Relaxed structures: Cu7In3 with Al on 2 of 12 In sites

The cell and atoms relaxed within their starting symmetry. The learned potential PET-MAD chose the sites of any additives.

The crystal (Al2Cu28In10), relaxed in r2SCAN:
{"group": "P-1", "cell": {"a": 6.646, "b": 8.986, "c": 9.909, "alpha": 106.7, "beta": 97.11, "gamma": 90.36}, "sites": [["Al", "2i", 0.4841, 0.3622, 0.6221], ["Cu", "1a", 0, 0, 0], ["Cu", "1b", 0, 0, 0.5], ["Cu", "2i", 0.0276, 0.9819, 0.7479], ["Cu", "2i", 0.0728, 0.7657, 0.0894], ["Cu", "2i", 0.1541, 0.2437, 0.7116], ["Cu", "2i", 0.1599, 0.5761, 0.2352], ["Cu", "2i", 0.1668, 0.5313, 0.6962], ["Cu", "2i", 0.2479, 0.8578, 0.3415], ["Cu", "2i", 0.2583, 0.4561, 0.4435], ["Cu", "2i", 0.2798, 0.1566, 0.4266], ["Cu", "2i", 0.2996, 0.1475, 0.9392], ["Cu", "2i", 0.3347, 0.0037, 0.1629], ["Cu", "2i", 0.4495, 0.7092, 0.1459], ["Cu", "2i", 0.4505, 0.6904, 0.6432], ["Cu", "2i", 0.4728, 0.4207, 0.1479], ["In", "2i", 0.0696, 0.7118, 0.5165], ["In", "2i", 0.1383, 0.2689, 0.1875], ["In", "2i", 0.2105, 0.4727, 0.9479], ["In", "2i", 0.3274, 0.8348, 0.8965], ["In", "2i", 0.3807, 0.0042, 0.6351]]}
